Relaxed structures from a DFT study of these cases:
- tricarbonyl(cycloheptatriene)molybdenum adsorbed on a full inhibitor layer of ethanol (bound by EtOH → C2H5O* + ½ H2; 5.9 per nm²) on bare Mo(110)
- the reaction Mo(cht)(CO)3 → Mo(cht)(CO)3* (between the inhibitors; Mo(cht)(CO)3 = tricarbonyl(cycloheptatriene)molybdenum) at a full inhibitor layer of ethanol (bound by EtOH → C2H5O* + ½ H2; 5.9 per nm²) on bare Mo(110)
- the reaction [C2H5O]* + Mo(cht)(CO)3 → [C2H5O]Mo(cht)(CO)2* + CO (Mo(cht)(CO)3 = tricarbonyl(cycloheptatriene)molybdenum) at a full inhibitor layer of ethanol (bound by EtOH → C2H5O* + ½ H2; 5.9 per nm²) on bare Mo(110)
- tricarbonyl(cycloheptatriene)molybdenum adsorbed on a full inhibitor layer of ethanol (bound by EtOH → C2H5O* + ½ H2; 5.9 per nm²), less one molecule per cell, on bare Mo(110)
- the reaction Mo(cht)(CO)3 → Mo(cht)(CO)3* (between the inhibitors; Mo(cht)(CO)3 = tricarbonyl(cycloheptatriene)molybdenum) at a full inhibitor layer of ethanol (bound by EtOH → C2H5O* + ½ H2; 5.9 per nm²), less one molecule per cell, on bare Mo(110)
- the reaction [C2H5O]* + Mo(cht)(CO)3 → [C2H5O]Mo(cht)(CO)2* + CO (Mo(cht)(CO)3 = tricarbonyl(cycloheptatriene)molybdenum) at a full inhibitor layer of ethanol (bound by EtOH → C2H5O* + ½ H2; 5.9 per nm²), less one molecule per cell, on bare Mo(110)

They can include metastable forms and reference structures, such as a clean host or a free molecule. Learned potentials proposed many of the starting structures, and made any amorphous part.

A slab (C28H53Mo89O12), relaxed in r2SCAN+rVV10 with the first 44 atoms held:
182
Lattice="12.9631 0 0 -6.1003 11.8623 0 0 0 30" pbc="T T F"
Mo 6.482 0 6
Mo 9.15 0.539 6
Mo 11.819 1.078 6
Mo 1.525 1.618 6
Mo 4.194 2.157 6
Mo 6.863 2.696 6
Mo 9.532 3.235 6
Mo -0.762 3.774 6
Mo 1.906 4.314 6
Mo 4.575 4.853 6
Mo 7.244 5.392 6
Mo -3.05 5.931 6
Mo -0.381 6.47 6
Mo 2.288 7.01 6
Mo 4.957 7.549 6
Mo 7.625 8.088 6
Mo -2.669 8.627 6
Mo 0 9.166 6
Mo 2.669 9.706 6
Mo 5.338 10.245 6
Mo -4.957 10.784 6
Mo -2.288 11.323 6
Mo 0 0 8.223
Mo 2.669 0.539 8.223
Mo 5.338 1.078 8.223
Mo 8.007 1.618 8.223
Mo 10.676 2.157 8.223
Mo 0.381 2.696 8.223
Mo 3.05 3.235 8.223
Mo 5.719 3.774 8.223
Mo 8.388 4.314 8.223
Mo -1.906 4.853 8.223
Mo 0.763 5.392 8.223
Mo 3.431 5.931 8.223
Mo 6.1 6.47 8.223
Mo 8.769 7.01 8.223
Mo -1.525 7.549 8.223
Mo 1.144 8.088 8.223
Mo 3.813 8.627 8.223
Mo 6.482 9.166 8.223
Mo -3.813 9.706 8.223
Mo -1.144 10.245 8.223
Mo 1.525 10.784 8.223
Mo 4.194 11.323 8.223
Mo 4.58 4.873 10.445
Mo 7.257 5.401 10.43
Mo -0.368 6.487 10.449
Mo -2.675 8.639 10.41
Mo 2.68 9.727 10.436
Mo -4.973 10.769 10.445
Mo 6.491 -0.001 10.467
Mo 9.154 0.531 10.481
Mo 11.825 1.066 10.468
Mo 1.53 1.604 10.452
Mo 4.185 2.164 10.45
Mo 6.873 2.696 10.456
Mo 9.537 3.214 10.455
Mo -0.734 3.79 10.454
Mo 1.899 4.308 10.457
Mo 9.907 5.937 10.464
Mo 2.279 7.002 10.493
Mo 4.944 7.559 10.461
Mo 7.611 8.082 10.497
Mo 0.015 9.172 10.479
Mo 5.328 10.25 10.481
Mo -2.27 11.332 10.478
Mo 5.755 3.755 12.524
Mo -1.901 4.883 12.482
Mo -0.001 0.129 12.647
Mo 2.556 0.463 12.591
Mo 7.969 1.654 12.602
Mo 10.637 2.281 12.595
Mo 0.285 2.712 12.648
Mo 3.147 3.231 12.58
Mo 3.427 5.818 12.592
Mo 8.895 7.028 12.598
Mo -1.501 7.532 12.625
Mo 1.204 8.117 12.574
Mo 6.562 9.153 12.597
Mo -3.752 9.758 12.63
Mo -1.212 10.182 12.588
Mo 5.415 1.116 12.741
Mo 8.296 4.376 12.74
Mo 6.147 6.391 12.713
Mo 3.856 8.598 12.651
Mo 1.569 10.842 12.665
Mo 4.158 11.199 12.681
Mo 0.819 5.353 12.809
O 4.504 6.942 14.05
O 3.553 1.605 14.053
O 9.036 2.716 14.108
O 0.054 7.103 14.097
O -0.156 11.3 14.074
O 7.799 6.036 14.153
O 7.955 9.126 14.25
O 5.62 11.395 14.271
O 0.56 3.959 14.403
H -1.336 3.561 15.108
H -4.869 10.98 15.123
H 11.327 1.299 15.255
C 3.136 1.622 15.428
H 2.042 1.666 15.423
C -0.4 4.035 15.447
H -2.947 6.827 15.393
C -4.931 9.926 15.435
C 11.705 0.289 15.473
H 6.859 1.942 15.548
C 8.941 2.44 15.51
C 4.511 6.678 15.464
C -0.077 7.496 15.474
H -0.288 8.568 15.488
C -0.267 11.238 15.51
H -0.633 5.085 15.65
C 7.97 6.253 15.562
H -2.83 9.582 15.649
H 9.254 1.404 15.658
H 3.35 3.739 15.691
H 9.783 5.102 15.678
H 5.286 5.929 15.654
H 3.551 6.226 15.722
H 1.468 9.982 15.714
H 12.738 0.416 15.816
H 7.178 3.645 15.809
H 7.612 7.26 15.784
H 2.015 7.711 15.832
H -1.031 10.5 15.764
H 5.481 0.35 15.861
H 3.433 0.676 15.89
C 9.417 6.097 15.945
H -0.952 6.992 15.895
H 5.698 8.401 15.893
C 7.542 2.642 16.033
H 9.658 3.085 16.033
H 3.963 8.677 16.023
H 7.107 9.798 16.005
H 1.775 11.7 15.956
H 4.803 2.815 16.105
H 7.338 5.541 16.101
C 1.057 10.901 16.142
C 3.712 2.815 16.153
H 1.381 6.104 16.22
C 4.758 7.954 16.22
H 3.81 11.183 16.151
C 1.166 7.175 16.258
C -3.727 9.573 16.274
H 0.355 2.321 16.512
C 4.783 11.476 16.55
C 0.099 3.362 16.708
H -3.815 8.589 16.73
H 5.277 10.578 16.922
H 9.557 6.261 17.016
H 7.516 2.482 17.115
H 0.988 3.865 17.096
H -3.602 10.303 17.078
H 3.406 2.799 17.202
H 0.938 10.767 17.22
H 1.043 7.485 17.298
H 4.818 7.769 17.295
H 10.731 0.293 17.393
H -0.675 3.379 17.48
O -1.176 9.025 18.079
H 10.178 4.548 18.344
H -0.64 5.495 18.638
O 7.548 7.486 18.633
C -1.752 8.324 18.803
C 8.571 7.409 19.171
C 10.451 4.83 19.355
C -1.261 5.393 19.523
H 8.659 3.925 20.044
Mo -2.674 7.202 20.118
C 9.587 4.303 20.473
H 0.295 6.354 20.633
C -0.725 5.994 20.705
H 10.073 3.455 20.974
C -3.034 8.909 21.017
C 9.251 5.39 21.462
O -3.225 9.937 21.512
H 8.217 5.471 21.777
C -1.403 6.306 21.899
C -2.784 6.094 22.206
H -0.837 6.873 22.628
H -3.151 6.65 23.062

A slab (C28H53Mo89O12), relaxed in r2SCAN+rVV10 with the first 44 atoms held:
182
Lattice="12.9631 0 0 -6.1003 11.8623 0 0 0 30" pbc="T T F"
Mo 6.482 0 6
Mo 9.15 0.539 6
Mo 11.819 1.078 6
Mo 1.525 1.618 6
Mo 4.194 2.157 6
Mo 6.863 2.696 6
Mo 9.532 3.235 6
Mo -0.762 3.774 6
Mo 1.906 4.314 6
Mo 4.575 4.853 6
Mo 7.244 5.392 6
Mo -3.05 5.931 6
Mo -0.381 6.47 6
Mo 2.288 7.01 6
Mo 4.957 7.549 6
Mo 7.625 8.088 6
Mo -2.669 8.627 6
Mo 0 9.166 6
Mo 2.669 9.706 6
Mo 5.338 10.245 6
Mo -4.957 10.784 6
Mo -2.288 11.323 6
Mo 0 0 8.223
Mo 2.669 0.539 8.223
Mo 5.338 1.078 8.223
Mo 8.007 1.618 8.223
Mo 10.676 2.157 8.223
Mo 0.381 2.696 8.223
Mo 3.05 3.235 8.223
Mo 5.719 3.774 8.223
Mo 8.388 4.314 8.223
Mo -1.906 4.853 8.223
Mo 0.763 5.392 8.223
Mo 3.431 5.931 8.223
Mo 6.1 6.47 8.223
Mo 8.769 7.01 8.223
Mo -1.525 7.549 8.223
Mo 1.144 8.088 8.223
Mo 3.813 8.627 8.223
Mo 6.482 9.166 8.223
Mo -3.813 9.706 8.223
Mo -1.144 10.245 8.223
Mo 1.525 10.784 8.223
Mo 4.194 11.323 8.223
Mo 1.53 1.608 10.448
Mo 4.188 2.167 10.448
Mo 9.541 3.212 10.44
Mo 4.576 4.871 10.441
Mo -2.683 8.627 10.42
Mo 2.68 9.721 10.437
Mo -4.974 10.771 10.446
Mo 6.495 -0.001 10.465
Mo 9.155 0.532 10.472
Mo 11.828 1.065 10.458
Mo 6.87 2.693 10.454
Mo -0.739 3.786 10.458
Mo 1.892 4.306 10.457
Mo 7.266 5.403 10.452
Mo 9.906 5.932 10.462
Mo -0.377 6.485 10.457
Mo 2.272 7.002 10.487
Mo 4.946 7.554 10.464
Mo 7.607 8.071 10.512
Mo 0.011 9.168 10.476
Mo 5.324 10.244 10.471
Mo -2.262 11.344 10.466
Mo 5.74 3.739 12.526
Mo -1.946 4.891 12.495
Mo 0.026 0.106 12.625
Mo 2.571 0.479 12.592
Mo 7.976 1.659 12.595
Mo 10.64 2.257 12.585
Mo 3.144 3.221 12.582
Mo 3.406 5.811 12.589
Mo -1.522 7.526 12.634
Mo 1.199 8.116 12.574
Mo 6.519 9.156 12.623
Mo -3.725 9.771 12.576
Mo -1.197 10.193 12.578
Mo 4.171 11.194 12.648
Mo 5.412 1.115 12.742
Mo 0.271 2.701 12.655
Mo 8.315 4.378 12.718
Mo 6.085 6.393 12.719
Mo 8.857 7.077 12.712
Mo 3.85 8.556 12.651
Mo 1.582 10.832 12.655
Mo 0.799 5.345 12.798
O 3.558 1.606 14.071
O 9.096 2.611 14.136
O 7.736 5.96 14.138
O 4.454 6.887 14.091
O 0.054 7.098 14.086
O 8.119 8.82 14.106
O -0.139 11.302 14.074
O 5.737 11.166 14.213
O 0.522 3.948 14.398
H -1.387 3.543 15.064
H -4.796 10.514 15.244
H 11.524 1.032 15.275
H 9.3 1.035 15.415
C 3.155 1.604 15.448
C -0.459 4.016 15.425
C -4.768 9.433 15.415
C 11.879 0.009 15.457
H 2.062 1.676 15.46
H 6.951 1.88 15.543
C 9.076 2.105 15.476
C 4.334 6.523 15.476
C -0.162 7.46 15.462
H -0.36 8.534 15.483
H -2.651 9.188 15.5
C -0.257 11.205 15.505
H -0.696 5.063 15.632
C 7.822 5.971 15.565
H 3.331 6.114 15.621
H -3.017 6.225 15.603
H 3.426 3.707 15.749
H 9.426 4.55 15.656
H 5.045 5.713 15.667
H 1.399 9.838 15.652
H -1.071 10.511 15.732
H -0.037 0.094 15.774
H -1.07 6.959 15.808
H 5.554 0.325 15.887
H 3.435 0.64 15.887
H 7.052 5.287 15.94
H 7.573 6.976 15.914
H 9.887 2.584 16.04
C 9.195 5.55 16.018
H 1.896 7.666 16.003
H 7.3 9.151 15.975
H 1.812 11.515 15.98
C 7.744 2.329 16.146
H 4.861 2.742 16.129
H 3.886 8.522 16.1
C 1.044 10.757 16.124
H 3.973 10.926 16.137
C 3.77 2.767 16.19
H 7.521 3.391 16.236
H 5.595 8.096 16.202
C -3.511 9.065 16.163
H 1.237 6.042 16.268
C 1.017 7.11 16.329
C 4.583 7.719 16.35
H 0.189 2.275 16.529
H -3.521 8.041 16.531
C 4.961 11.185 16.527
C 0.015 3.339 16.694
H 5.441 10.272 16.878
H 0.944 3.791 17.049
H -3.395 9.726 17.027
H 7.738 1.884 17.145
H 9.26 5.571 17.108
H 3.474 2.74 17.242
H 0.917 10.582 17.196
H 0.798 7.364 17.367
H 4.465 7.466 17.407
H 4.834 11.853 17.385
H -0.739 3.451 17.479
H 7.161 4.615 18.194
O 7.158 8.43 18.448
O -1.623 6.914 18.488
H 9.311 3.809 18.765
C -2.582 6.712 19.112
C 7.794 7.706 19.092
C 7.415 4.612 19.248
C 8.677 4.152 19.578
H 5.405 5.139 19.685
C 6.283 4.788 20.228
Mo 8.789 6.436 20.216
H 6.01 3.826 20.684
H 10.306 3.78 20.913
C 9.315 4.214 20.856
C -3.472 7.965 21.232
C 6.634 5.801 21.289
H 5.894 6.558 21.52
O -3.026 8.867 21.8
C 8.875 4.892 22.01
C 7.689 5.675 22.172
H 9.573 4.914 22.838
H 7.688 6.325 23.041

A slab (C28H53Mo89O12), relaxed in r2SCAN+rVV10 with the first 44 atoms held:
182
Lattice="12.9631 0 0 -6.1003 11.8623 0 0 0 30" pbc="T T F"
Mo 6.482 0 6
Mo 9.15 0.539 6
Mo 11.819 1.078 6
Mo 1.525 1.618 6
Mo 4.194 2.157 6
Mo 6.863 2.696 6
Mo 9.532 3.235 6
Mo -0.762 3.774 6
Mo 1.906 4.314 6
Mo 4.575 4.853 6
Mo 7.244 5.392 6
Mo -3.05 5.931 6
Mo -0.381 6.47 6
Mo 2.288 7.01 6
Mo 4.957 7.549 6
Mo 7.625 8.088 6
Mo -2.669 8.627 6
Mo 0 9.166 6
Mo 2.669 9.706 6
Mo 5.338 10.245 6
Mo -4.957 10.784 6
Mo -2.288 11.323 6
Mo 0 0 8.223
Mo 2.669 0.539 8.223
Mo 5.338 1.078 8.223
Mo 8.007 1.618 8.223
Mo 10.676 2.157 8.223
Mo 0.381 2.696 8.223
Mo 3.05 3.235 8.223
Mo 5.719 3.774 8.223
Mo 8.388 4.314 8.223
Mo -1.906 4.853 8.223
Mo 0.763 5.392 8.223
Mo 3.431 5.931 8.223
Mo 6.1 6.47 8.223
Mo 8.769 7.01 8.223
Mo -1.525 7.549 8.223
Mo 1.144 8.088 8.223
Mo 3.813 8.627 8.223
Mo 6.482 9.166 8.223
Mo -3.813 9.706 8.223
Mo -1.144 10.245 8.223
Mo 1.525 10.784 8.223
Mo 4.194 11.323 8.223
Mo 6.861 2.699 10.442
Mo -0.741 3.756 10.438
Mo 7.285 5.403 10.402
Mo -3.005 5.926 10.433
Mo -0.373 6.485 10.418
Mo 2.265 7.016 10.449
Mo 7.646 8.114 10.415
Mo -0.037 9.164 10.442
Mo 2.657 9.729 10.411
Mo 5.286 10.263 10.444
Mo 9.16 0.579 10.487
Mo 11.814 1.07 10.454
Mo 1.546 1.638 10.452
Mo 4.192 2.169 10.506
Mo 9.535 3.244 10.483
Mo 1.926 4.334 10.493
Mo 4.601 4.871 10.479
Mo 4.979 7.567 10.464
Mo -2.695 8.619 10.452
Mo -4.965 10.779 10.505
Mo -2.298 11.326 10.532
Mo 0.383 11.856 10.451
Mo 0.037 0.026 12.535
Mo -1.811 4.93 12.54
Mo 1.178 8.015 12.546
Mo 1.523 10.814 12.545
Mo 7.94 1.677 12.565
Mo 0.353 2.654 12.587
Mo 5.783 3.921 12.642
Mo 8.382 4.302 12.623
Mo 6.293 6.507 12.607
Mo 8.88 7 12.62
Mo 3.737 8.702 12.593
Mo -1.16 10.168 12.562
Mo 5.373 1.193 12.686
Mo 3.151 3.187 12.704
Mo 0.753 5.262 12.671
Mo 3.505 6.085 12.711
Mo -1.397 7.59 12.742
Mo 6.414 9.228 12.729
Mo 4.156 11.377 12.722
Mo 2.622 0.469 12.761
Mo 10.801 2.158 12.761
Mo -3.786 9.669 12.789
O 9.571 5.428 13.988
O 1.78 6.492 14.023
O -0.07 11.338 14.008
O 8.963 2.77 14.07
C 7.371 7.842 14.142
O 3.708 1.711 14.154
O 1.093 3.763 14.242
C 4.964 5.789 14.157
O 4.505 4.488 14.28
C 4.924 9.261 14.275
O 10.767 0.769 14.362
O 8.668 8.188 14.366
O 3.845 10.011 14.397
O -3.446 10.943 14.464
O -1.275 7.364 14.697
H 7.766 1.244 14.768
H -0.319 1.071 15.133
H -0.657 3.154 15.148
Mo 5.667 7.505 15.115
C 8.383 2.071 15.182
H 1.542 8.677 15.208
C 0.164 3.851 15.347
H -0.281 4.847 15.296
H -5.199 10.244 15.321
H 5.901 11.293 15.288
C 11.736 0.489 15.36
C 9.28 5.558 15.391
H -2.155 9.064 15.438
C -0.178 11.598 15.425
H 5.79 0.817 15.526
C 3.293 1.687 15.537
H 2.21 1.81 15.517
H 6.789 3.48 15.508
H 8.243 5.245 15.497
C 1.753 6.579 15.459
H -0.404 9.002 15.538
H 9.338 6.62 15.628
C -1.311 8.401 15.65
C -4.37 10.917 15.56
H 1.928 11.091 15.618
H 1.305 0.054 15.664
H 9.188 1.575 15.716
H 2.481 5.864 15.848
H 0.75 6.302 15.777
H 3.121 8.209 15.834
H -1.097 11.119 15.768
H 3.518 0.691 15.898
C 2.057 7.983 15.88
H 10.312 3.748 15.963
C 7.519 2.909 16.087
H 3.622 3.728 16.18
C 1.025 11.14 16.233
C 10.208 4.784 16.285
H -1.779 5.259 16.306
C 3.917 2.716 16.44
H 5.002 2.668 16.414
C 0.726 3.6 16.727
H 8.102 3.584 16.708
H 5.526 5.011 16.735
H 0.872 10.159 16.673
C 11.258 0.796 16.765
H 6.982 2.241 16.763
H 5.578 9.97 16.755
H 11.034 1.857 16.901
H 0.986 2.554 16.889
H 1.599 4.216 16.939
H 7.564 6.255 16.948
H 1.71 8.154 16.899
H 7.614 8.666 16.916
H -3.461 9.459 16.89
C -3.751 10.507 16.884
H 10.368 0.208 17.008
C 5.404 6.055 17.003
C 6.626 6.783 17.043
C 6.653 8.186 17.038
C 5.434 8.923 17.008
H 1.214 11.842 17.05
C -1.385 7.886 17.077
H -2.873 11.102 17.141
H 9.815 4.798 17.306
H -0.578 7.179 17.284
H -2.335 7.389 17.283
H 12.042 0.525 17.477
H 3.59 2.501 17.462
H -0.051 3.857 17.453
H -4.493 10.655 17.674
C 4.235 6.29 17.84
H -1.287 8.721 17.777
H 3.513 9.459 17.79
H 3.67 5.391 18.078
C 4.347 8.792 18.055
C 3.79 7.445 18.352
H 2.913 7.422 18.993
H 4.749 9.219 18.988

A slab (C28H53Mo89O12), relaxed in r2SCAN+rVV10 with the first 44 atoms held:
182
Lattice="12.9631 0 0 -6.1003 11.8623 0 0 0 30" pbc="T T F"
Mo 6.482 0 6
Mo 9.15 0.539 6
Mo 11.819 1.078 6
Mo 1.525 1.618 6
Mo 4.194 2.157 6
Mo 6.863 2.696 6
Mo 9.532 3.235 6
Mo -0.762 3.774 6
Mo 1.906 4.314 6
Mo 4.575 4.853 6
Mo 7.244 5.392 6
Mo -3.05 5.931 6
Mo -0.381 6.47 6
Mo 2.288 7.01 6
Mo 4.957 7.549 6
Mo 7.625 8.088 6
Mo -2.669 8.627 6
Mo 0 9.166 6
Mo 2.669 9.706 6
Mo 5.338 10.245 6
Mo -4.957 10.784 6
Mo -2.288 11.323 6
Mo 0 0 8.223
Mo 2.669 0.539 8.223
Mo 5.338 1.078 8.223
Mo 8.007 1.618 8.223
Mo 10.676 2.157 8.223
Mo 0.381 2.696 8.223
Mo 3.05 3.235 8.223
Mo 5.719 3.774 8.223
Mo 8.388 4.314 8.223
Mo -1.906 4.853 8.223
Mo 0.763 5.392 8.223
Mo 3.431 5.931 8.223
Mo 6.1 6.47 8.223
Mo 8.769 7.01 8.223
Mo -1.525 7.549 8.223
Mo 1.144 8.088 8.223
Mo 3.813 8.627 8.223
Mo 6.482 9.166 8.223
Mo -3.813 9.706 8.223
Mo -1.144 10.245 8.223
Mo 1.525 10.784 8.223
Mo 4.194 11.323 8.223
Mo 6.86 2.698 10.44
Mo -0.741 3.755 10.438
Mo 7.285 5.404 10.401
Mo -3.005 5.925 10.433
Mo -0.373 6.484 10.417
Mo 2.265 7.015 10.448
Mo 7.646 8.113 10.414
Mo -0.037 9.164 10.442
Mo 2.657 9.729 10.411
Mo 5.286 10.261 10.444
Mo 9.161 0.578 10.487
Mo 11.814 1.07 10.454
Mo 1.546 1.637 10.453
Mo 4.192 2.169 10.507
Mo 9.534 3.243 10.482
Mo 1.926 4.333 10.494
Mo 4.601 4.871 10.477
Mo 4.979 7.567 10.465
Mo -2.695 8.62 10.453
Mo -4.966 10.779 10.507
Mo -2.298 11.326 10.533
Mo 0.383 11.857 10.451
Mo 0.034 0.028 12.535
Mo -1.811 4.927 12.54
Mo 1.178 8.016 12.545
Mo 1.521 10.816 12.544
Mo 7.939 1.675 12.563
Mo 0.352 2.653 12.587
Mo 5.783 3.921 12.638
Mo 8.381 4.302 12.621
Mo 6.295 6.505 12.607
Mo 8.882 6.999 12.619
Mo 3.736 8.702 12.593
Mo -1.159 10.169 12.565
Mo 5.373 1.192 12.687
Mo 3.15 3.19 12.707
Mo 0.751 5.264 12.67
Mo 3.504 6.08 12.711
Mo -1.397 7.593 12.743
Mo 6.413 9.226 12.729
Mo 4.155 11.375 12.721
Mo 2.625 0.47 12.757
Mo 10.798 2.158 12.763
Mo -3.786 9.67 12.789
O 9.57 5.426 13.986
O 1.776 6.493 14.023
O -0.069 11.342 14.01
O 8.956 2.767 14.067
C 7.373 7.84 14.141
O 3.708 1.711 14.154
O 1.091 3.761 14.243
C 4.962 5.788 14.154
O 4.503 4.485 14.274
C 4.923 9.256 14.277
O 10.763 0.769 14.364
O 8.669 8.187 14.365
O 3.846 10.009 14.4
O -3.444 10.942 14.463
O -1.279 7.365 14.697
H 7.806 1.219 14.786
H -0.317 1.066 15.123
H -0.656 3.14 15.147
Mo 5.669 7.501 15.115
C 8.389 2.073 15.191
H 1.539 8.676 15.215
C 0.161 3.843 15.347
H -0.291 4.835 15.295
H -5.197 10.241 15.318
H 5.903 11.288 15.275
C 11.739 0.484 15.354
C 9.274 5.552 15.388
H -2.156 9.067 15.438
C -0.176 11.6 15.428
H 5.796 0.819 15.53
C 3.289 1.685 15.535
H 2.206 1.803 15.51
H 6.758 3.447 15.474
H 8.237 5.239 15.488
C 1.743 6.577 15.458
H -0.406 8.997 15.548
H 9.33 6.613 15.629
C -4.37 10.916 15.558
H 1.93 11.089 15.621
H 1.303 0.052 15.66
H 9.205 1.614 15.741
C -1.317 8.399 15.652
H 2.466 5.858 15.85
H 0.736 6.304 15.77
H 3.117 8.2 15.835
H -1.095 11.123 15.77
H 3.517 0.691 15.898
C 2.052 7.978 15.884
H 10.301 3.739 15.958
C 7.496 2.904 16.072
H 3.607 3.729 16.174
C 1.026 11.137 16.236
C 10.197 4.773 16.283
H -1.79 5.247 16.312
C 3.902 2.72 16.441
H 4.987 2.672 16.43
C 0.722 3.597 16.729
H 8.053 3.605 16.687
H 5.515 5.004 16.731
H 0.872 10.154 16.67
C 11.271 0.784 16.763
H 6.968 2.234 16.754
H 5.604 9.963 16.757
H 11.055 1.845 16.908
H 0.989 2.553 16.892
H 1.589 4.22 16.942
H 7.562 6.234 16.949
H 1.708 8.147 16.904
H 7.629 8.644 16.918
H -3.464 9.461 16.892
C -3.753 10.508 16.883
H 10.38 0.2 17.008
C 5.4 6.048 16.999
C 6.627 6.769 17.041
C 6.665 8.171 17.04
C 5.452 8.918 17.009
C -1.401 7.88 17.077
H -2.875 11.104 17.142
H 1.215 11.834 17.056
H 9.797 4.783 17.302
H -0.598 7.169 17.286
H -2.355 7.388 17.277
H 12.058 0.504 17.469
H 3.562 2.507 17.46
H -0.059 3.849 17.452
H -4.497 10.657 17.672
C 4.235 6.291 17.839
H -1.302 8.712 17.781
H 3.528 9.46 17.781
H 3.665 5.395 18.079
C 4.36 8.793 18.052
C 3.799 7.449 18.352
H 2.921 7.431 18.992
H 4.759 9.223 18.984

A slab (C28H53Mo89O12), relaxed in r2SCAN+rVV10 with the first 44 atoms held:
182
Lattice="12.9631 0 0 -6.1003 11.8623 0 0 0 30" pbc="T T F"
Mo 6.482 0 6
Mo 9.15 0.539 6
Mo 11.819 1.078 6
Mo 1.525 1.618 6
Mo 4.194 2.157 6
Mo 6.863 2.696 6
Mo 9.532 3.235 6
Mo -0.762 3.774 6
Mo 1.906 4.314 6
Mo 4.575 4.853 6
Mo 7.244 5.392 6
Mo -3.05 5.931 6
Mo -0.381 6.47 6
Mo 2.288 7.01 6
Mo 4.957 7.549 6
Mo 7.625 8.088 6
Mo -2.669 8.627 6
Mo 0 9.166 6
Mo 2.669 9.706 6
Mo 5.338 10.245 6
Mo -4.957 10.784 6
Mo -2.288 11.323 6
Mo 0 0 8.223
Mo 2.669 0.539 8.223
Mo 5.338 1.078 8.223
Mo 8.007 1.618 8.223
Mo 10.676 2.157 8.223
Mo 0.381 2.696 8.223
Mo 3.05 3.235 8.223
Mo 5.719 3.774 8.223
Mo 8.388 4.314 8.223
Mo -1.906 4.853 8.223
Mo 0.763 5.392 8.223
Mo 3.431 5.931 8.223
Mo 6.1 6.47 8.223
Mo 8.769 7.01 8.223
Mo -1.525 7.549 8.223
Mo 1.144 8.088 8.223
Mo 3.813 8.627 8.223
Mo 6.482 9.166 8.223
Mo -3.813 9.706 8.223
Mo -1.144 10.245 8.223
Mo 1.525 10.784 8.223
Mo 4.194 11.323 8.223
Mo 4.179 2.145 10.436
Mo 9.531 3.231 10.42
Mo 4.562 4.861 10.44
Mo -2.674 8.629 10.424
Mo 5.334 10.223 10.45
Mo -4.95 10.757 10.415
Mo -2.266 11.324 10.428
Mo 9.149 0.561 10.484
Mo 11.833 1.063 10.48
Mo 1.515 1.591 10.478
Mo 6.859 2.708 10.456
Mo -0.769 3.766 10.477
Mo 1.874 4.291 10.468
Mo 7.261 5.414 10.49
Mo 9.908 5.927 10.457
Mo -0.382 6.477 10.466
Mo 2.254 6.992 10.466
Mo 4.95 7.531 10.474
Mo 7.614 8.056 10.484
Mo 0.016 9.165 10.464
Mo 2.675 9.72 10.461
Mo 0.384 11.847 10.457
Mo 5.65 3.669 12.511
Mo -1.977 4.867 12.503
Mo -3.786 9.77 12.522
Mo 2.558 0.541 12.581
Mo 5.38 1.069 12.62
Mo 7.875 1.621 12.578
Mo 3.071 3.249 12.601
Mo -1.541 7.579 12.625
Mo 1.206 8.155 12.594
Mo 3.756 8.467 12.605
Mo 6.529 9.163 12.648
Mo -1.209 10.248 12.614
Mo 6.839 11.85 12.612
Mo 10.538 2.171 12.719
Mo 8.448 4.349 12.691
Mo 3.369 5.783 12.668
Mo 5.984 6.346 12.733
Mo 8.822 7.055 12.692
Mo 1.649 10.759 12.728
Mo 4.316 11.128 12.715
Mo 0.284 2.762 12.768
Mo 0.757 5.384 12.769
O 0.038 7.057 14.033
O 2.065 2.147 14.084
O 8.874 2.703 14.142
O 7.695 5.922 14.088
O 8.182 8.75 14.065
C 11.155 0.757 14.174
O -0.487 1.277 14.17
O -1.175 11.635 14.211
O 4.666 5.943 14.345
O 5.198 8.444 14.25
C 4.89 9.73 14.264
O 0.166 4.133 14.41
O 2.352 11.203 14.721
H -1.614 3.24 14.935
H -1.638 5.009 14.907
H 6.684 0.291 15.114
H 3.994 4.165 15.095
H -4.645 10.481 15.122
H -3.029 11.685 15.081
C -1.024 4.129 15.184
H 5.724 4.377 15.161
C 4.768 4.907 15.301
H 0.088 9.823 15.258
C -4.757 9.421 15.351
C -1.973 11.592 15.375
C 1.774 2.068 15.511
C 8.875 2.425 15.55
C 7.738 6.15 15.504
C -0.005 7.15 15.467
H 0.698 2.04 15.591
H 2.076 7.641 15.583
C 1.297 11.514 15.624
H 9.118 1.369 15.652
H 6.732 2.379 15.651
H -3.102 6.48 15.651
H 7.443 7.184 15.68
H -0.406 8.128 15.722
Mo 4.487 11.118 15.682
H 2.121 1.102 15.848
H 9.354 4.801 15.8
H 1.721 5.937 15.783
H -0.71 6.409 15.835
H -2.755 8.74 15.756
H 7.216 9.297 15.784
H -1.87 10.601 15.811
H 4.582 1.756 15.869
H 9.707 2.961 16.011
H 2.028 4.135 16.028
H 6.985 5.522 15.965
C 1.371 6.938 16.033
C 9.095 5.822 16.062
C 0.643 10.242 16.097
C 7.574 2.759 16.231
C -3.674 8.97 16.302
C 6.244 11.541 16.316
C 4.511 0.793 16.378
C 2.302 3.155 16.404
H 7.448 3.827 16.373
H 1.399 9.519 16.387
H 7.787 0.226 16.464
H 5.575 8.553 16.532
H 3.37 3.111 16.572
C -0.79 4.104 16.688
C 4.638 5.447 16.712
O -5.689 11.8 16.794
H 5.467 0.589 16.855
H 3.618 5.777 16.906
H 5.295 6.304 16.865
H -3.96 8.104 16.89
H 3.213 8.748 16.86
H -0.032 10.393 16.943
H -0.48 3.109 17.009
H -0.034 4.821 17.003
H -3.471 9.785 17
H 1.371 7.062 17.12
C 5.27 9.404 17.137
H 3.753 0.863 17.161
H 7.551 2.293 17.22
H -1.723 4.342 17.204
H 9.09 5.909 17.152
C 3.86 9.524 17.243
H 1.82 3.018 17.377
H 4.892 4.677 17.445
C 3.321 10.747 17.677
H 2.251 10.857 17.654
H 7.237 9.491 18.005
C 4.078 11.857 18.117
H 9.607 0.919 18.181
C 6.194 9.582 18.332
H 6.027 8.696 18.964
C 5.217 11.812 19.011
C 6.098 10.815 19.169
H 11.459 0.842 19.616
H 6.886 10.938 19.905
